Relaxed structures: P212121 As2O5(100) on C2/m Ga2O3(100)

1 cell of As2O5(100) on 4 of Ga2O3(100), with [010] along [021]; the film is strained by +0.6% and −4.3% in the plane and +1.5% along its normal. The learned potential PET-MAD placed the film on the substrate, for up to three pairs of terminations. DFT then relaxed up to 6 Å on each side of the interface, with the rest of the substrate held and the rest of the film rigid, and the same atoms of each slab alone.

The interface (32 As, 64 Ga and 176 O atoms), relaxed in r2SCAN+rVV10:
272
Lattice="6.0793 5.807 0 -6.0793 5.807 0 0 0 57.6" pbc="T T F"
O -4.56 4.522 7.278
O -1.52 4.522 7.278
O 1.52 4.522 7.278
O 4.559 4.522 7.278
O -4.562 7.026 7.26
O -1.522 7.026 7.26
O 1.518 7.026 7.26
O 4.557 7.026 7.26
Ga -3.042 5.777 7.537
Ga -0.002 5.777 7.537
Ga 3.038 5.777 7.537
Ga -0.002 11.584 7.537
Ga -1.52 2.866 8.138
Ga 1.519 2.866 8.138
Ga -1.52 8.673 8.138
Ga 1.519 8.673 8.138
O 0 2.854 9.2
O -3.04 8.661 9.2
O 0 8.661 9.2
O 3.039 8.661 9.2
O -3.04 5.8 9.428
O 0 5.8 9.428
O 3.04 5.8 9.428
O 0 11.607 9.428
Ga -4.559 5.769 10.442
Ga -1.52 5.769 10.442
Ga 1.52 5.769 10.442
Ga 4.559 5.769 10.442
Ga -3.042 2.958 11.148
Ga -0.002 2.958 11.148
Ga 3.038 2.958 11.148
Ga -0.002 8.765 11.148
O -1.522 4.153 11.283
O 1.518 4.153 11.283
O -1.522 9.96 11.283
O 1.518 9.96 11.283
O -1.521 1.573 11.353
O 1.519 1.573 11.353
O -1.521 7.38 11.353
O 1.519 7.38 11.353
O 0 2.749 13.172
O -3.04 8.556 13.172
O 0 8.556 13.172
O 3.04 8.556 13.172
O 0 0.141 13.26
O -3.04 5.948 13.26
O 0 5.948 13.26
O 3.04 5.948 13.26
Ga -4.559 7.16 13.34
Ga -1.52 7.16 13.34
Ga 1.52 7.16 13.34
Ga 4.559 7.16 13.34
Ga -3.04 4.341 14.147
Ga 0 4.341 14.147
Ga 3.04 4.341 14.147
Ga 0 10.148 14.147
O -1.52 4.299 15.186
O 1.52 4.299 15.186
O -1.52 10.106 15.186
O 1.52 10.106 15.186
O -1.52 1.485 15.27
O 1.52 1.485 15.27
O -1.52 7.292 15.27
O 1.52 7.292 15.27
Ga 0 1.442 16.309
Ga -3.04 7.249 16.309
Ga 0 7.249 16.309
Ga 3.04 7.249 16.309
Ga -4.559 4.431 17.116
Ga -1.52 4.431 17.116
Ga 1.52 4.431 17.116
Ga 4.559 4.431 17.116
O -3.04 5.643 17.197
O 0 5.643 17.197
O 3.04 5.643 17.197
O 0 11.45 17.197
O -3.04 3.035 17.285
O 0 3.035 17.285
O 3.04 3.035 17.285
O 0 8.842 17.285
O -1.52 4.206 19.113
O 1.52 4.206 19.113
O -1.52 10.013 19.113
O 1.52 10.013 19.113
O -1.52 1.599 19.201
O 1.52 1.599 19.201
O -1.52 7.405 19.201
O 1.52 7.405 19.201
Ga 0 2.811 19.281
Ga -3.04 8.618 19.281
Ga 0 8.618 19.281
Ga 3.04 8.618 19.281
Ga -4.559 5.799 20.089
Ga -1.52 5.799 20.089
Ga 1.52 5.799 20.089
Ga 4.559 5.799 20.089
O -3.04 5.756 21.128
O 0 5.756 21.128
O 3.04 5.756 21.128
O 0 11.563 21.128
O -3.04 2.943 21.211
O 0 2.943 21.211
O 3.04 2.943 21.211
O 0 8.749 21.211
Ga -1.52 2.9 22.25
Ga 1.52 2.9 22.25
Ga -1.52 8.707 22.25
Ga 1.52 8.707 22.25
Ga 0 0.081 23.058
Ga -3.04 5.888 23.058
Ga 0 5.888 23.058
Ga 3.04 5.888 23.058
O -4.559 7.1 23.138
O -1.52 7.1 23.138
O 1.52 7.1 23.138
O 4.559 7.1 23.138
O -4.559 4.492 23.226
O -1.52 4.492 23.226
O 1.52 4.492 23.226
O 4.559 4.492 23.226
O -0.004 5.646 25.037
O 3.047 5.667 25.047
O -3.024 3.083 25.119
O 3.024 3.063 25.101
O -3.046 5.664 25.052
O 0.011 8.898 25.095
O 0.013 11.497 25.077
O -0.008 3.05 25.184
Ga 1.508 4.253 25.216
Ga -1.522 10.081 25.183
Ga 1.531 10.097 25.229
Ga -1.513 4.269 25.251
Ga 0.01 7.273 25.91
Ga -3.089 7.268 25.977
Ga 3.092 7.283 25.978
Ga -0.017 1.455 26.118
O 1.525 7.235 26.935
O -1.521 7.268 26.924
O 4.549 4.368 27.093
O 4.524 7.218 27.107
O -4.534 7.258 27.104
O -4.532 4.37 27.177
O -1.515 4.411 27.206
O 1.505 4.362 27.16
Ga 3.048 4.595 28.078
Ga -0.02 10.128 28.137
Ga 0.005 4.294 28.269
Ga -3.025 4.368 28.268
Ga -1.416 7.102 28.773
Ga 1.534 7.282 28.814
O -0.019 2.647 29.047
O -0.054 8.474 28.983
O -0.055 0.071 29.093
O 0.077 5.971 29.079
O 2.985 6.049 29.15
O -2.994 6.08 29.068
Ga -4.683 7.097 29.055
O -2.889 8.767 29.134
Ga 4.53 7.266 29.195
O 2.965 8.566 29.175
O 3.585 3.44 30.461
O 1.565 1.65 30.971
O -1.243 4.297 31.176
O 4.724 7 31.247
As 2.241 3.032 31.568
As 0.726 8.952 31.565
O 1.302 4.431 31.681
O 0.624 10.742 31.738
As 5.445 5.975 32.307
As -0.394 4.444 32.547
O -0.611 8.426 32.552
O 2.119 8.625 32.665
O 4.228 4.921 32.935
O -3.105 8.449 33.016
O 0.177 5.938 33.36
O 0.227 0.862 33.613
O -2.008 4.715 33.576
O 0.264 3.379 33.785
As -1.626 9.17 33.842
As -2.974 3.385 33.896
O -2.002 2.001 34.093
O -1.742 7.561 34.702
O -0.224 9.738 34.79
As -0.355 2.063 34.862
As -0.42 6.536 34.855
O 3.284 4.052 35.074
O -3.816 3.877 35.245
O 0.976 7.404 35.307
O 1.339 1.902 35.596
O 5.097 6.457 35.828
O -1.097 5.565 36.033
As 2.252 3.244 36.131
As 0.782 9.029 36.116
O -0.995 3.073 36.234
O 1.208 4.54 36.451
O 0.942 10.61 36.94
O -0.574 8.431 37.127
As 5.678 5.791 37.248
As -0.421 4.402 37.272
O 2.029 8.351 37.325
O -3.07 8.444 37.501
O 4.271 4.931 37.705
O -2.077 4.582 38.068
O 0.193 5.846 38.187
O 0.341 0.931 38.416
As -3.059 3.255 38.486
As -1.609 9.097 38.458
O 0.244 3.417 38.614
O 4.046 7.739 38.806
O -1.758 7.515 39.292
O -0.255 9.685 39.486
As -0.4 2.103 39.622
As -0.416 6.524 39.6
O 3.23 3.964 39.671
O -3.826 3.869 39.86
O 0.989 7.383 40.06
O 1.258 1.924 40.417
O 5.066 6.466 40.538
As 2.24 3.251 40.833
O -1.158 5.576 40.768
As 0.786 9.026 40.814
O -1.064 3.092 40.962
O 1.212 4.572 41.157
O 0.942 10.61 41.644
O -0.574 8.431 41.831
As -0.421 4.402 41.976
As 5.678 5.791 41.952
O 2.029 8.351 42.029
O -3.07 8.444 42.205
O 4.271 4.931 42.409
O -2.077 4.582 42.772
O 0.193 5.846 42.891
O 0.341 0.931 43.12
As -3.059 3.255 43.19
As -1.609 9.097 43.161
O 0.244 3.417 43.318
O 4.046 7.739 43.51
O -1.758 7.515 43.996
O -0.253 9.709 44.187
As -0.416 2.11 44.342
As -0.412 6.533 44.293
O 3.24 4.009 44.409
O -3.83 3.913 44.532
O 0.999 7.413 44.677
O 1.242 1.951 45.143
O -1.205 5.621 45.442
O 5.036 6.459 45.368
As 2.126 3.368 45.474
As 0.848 9.036 45.477
O -1.104 3.125 45.609
O 1.113 4.678 45.788
O -0.594 8.297 46.382
O 0.879 10.583 46.413
As -0.522 4.459 46.673
O 2.011 8.374 46.707
As 5.613 5.741 46.773
O 2.804 2.861 46.958
O 4.316 4.77 47.344
O -2.158 4.587 47.403
As -1.652 8.766 47.615
O 0.062 5.871 47.682
O 0.203 3.357 47.871
As -3.251 3.378 48.012
O 0.134 0.786 48.089
O -2.181 7.225 48.369
O 3.925 7.863 48.362
As -0.496 2.242 49.028
As -0.835 6.371 49.063
O -0.666 9.105 49.087
O -4.076 4.01 49.228
O 0.041 7.905 49.472
O -1 5.312 50.252

The strained slab of P212121 As2O5(100) alone (32 As and 80 O atoms), relaxed in r2SCAN+rVV10:
112
Lattice="6.0793 5.807 0 -6.0793 5.807 0 0 0 33.6" pbc="T T F"
O 3.379 4.087 6.832
O 0.846 2.92 7.612
O 4.807 6.953 7.668
O -0.408 3.596 7.928
As 2.341 3.876 8.035
As 0.59 9.207 8.048
O -5.344 5.114 8.528
O 1.428 5.188 8.718
As 5.485 6.194 8.898
O 2.033 8.627 9.063
O -0.686 8.679 9.101
As -0.178 4.644 9.348
O 2.888 3.021 9.43
O -2.046 4.694 9.573
O 4.256 5.225 9.651
O -0.208 6.283 9.939
O 0.28 1.198 10.166
As -3.035 3.457 10.246
As -1.722 9.418 10.373
O -1.986 2.183 10.617
O 0.287 3.74 10.699
O -1.927 7.811 11.266
O -0.278 9.894 11.376
As -0.366 2.23 11.483
As -0.598 6.82 11.506
O -3.808 4.03 11.632
O 3.197 4.28 11.635
O 0.887 7.559 11.879
O 1.301 2.063 12.255
O 5.072 6.601 12.372
O -1.197 5.672 12.542
As 0.771 9.21 12.645
As 2.221 3.429 12.704
O -1.037 3.194 12.858
O 1.181 4.73 13.047
O -5.151 4.964 13.49
O -0.588 8.593 13.677
As -0.435 4.564 13.822
As 5.664 5.952 13.798
O 2.015 8.513 13.875
O -3.085 8.606 14.051
O 4.256 5.093 14.255
O -2.092 4.744 14.618
O 0.179 6.008 14.737
O 0.326 1.092 14.966
As -3.074 3.417 15.036
As -1.623 9.258 15.008
O 0.229 3.578 15.164
O -2.047 2.094 15.356
O -1.773 7.676 15.842
O -0.269 9.846 16.036
As -0.414 2.265 16.172
O 3.215 4.125 16.221
As -0.43 6.685 16.15
O -3.841 4.03 16.41
O 0.975 7.545 16.61
O 1.243 2.086 16.967
O 5.052 6.628 17.088
O -1.172 5.738 17.318
As 2.226 3.413 17.383
As 0.772 9.187 17.364
O -1.078 3.253 17.512
O 1.197 4.734 17.707
O -5.151 4.964 18.194
O -0.588 8.593 18.381
As -0.435 4.564 18.526
As 5.664 5.952 18.502
O 2.015 8.513 18.579
O -3.085 8.606 18.755
O 4.256 5.093 18.959
O -2.092 4.744 19.322
O 0.179 6.008 19.441
O 0.326 1.092 19.67
As -3.074 3.417 19.74
As -1.623 9.258 19.712
O 0.229 3.578 19.868
O -2.047 2.094 20.06
O -1.773 7.676 20.546
O -0.267 9.871 20.737
As -0.426 6.694 20.843
As -0.43 2.271 20.892
O 3.225 4.17 20.959
O -3.845 4.075 21.082
O 0.984 7.575 21.227
O 1.228 2.112 21.693
O 5.021 6.62 21.918
As 2.111 3.53 22.024
O -1.22 5.782 21.992
As 0.833 9.198 22.027
O -1.118 3.287 22.16
O 1.099 4.84 22.338
O -0.608 8.458 22.932
O 0.864 10.745 22.963
As -0.536 4.62 23.224
As 5.598 5.903 23.323
O 1.997 8.536 23.257
O 2.789 3.023 23.508
O 4.302 4.931 23.894
O -2.172 4.748 23.953
O 0.047 6.032 24.232
As -1.667 8.928 24.165
O 0.189 3.519 24.421
O 0.12 0.948 24.639
As -3.266 3.54 24.562
O -2.169 2.218 24.912
O -2.195 7.386 24.919
As -0.511 2.403 25.578
As -0.849 6.532 25.613
O -0.681 9.266 25.637
O -4.091 4.171 25.779
O 0.027 8.067 26.022
O -1.014 5.473 26.802
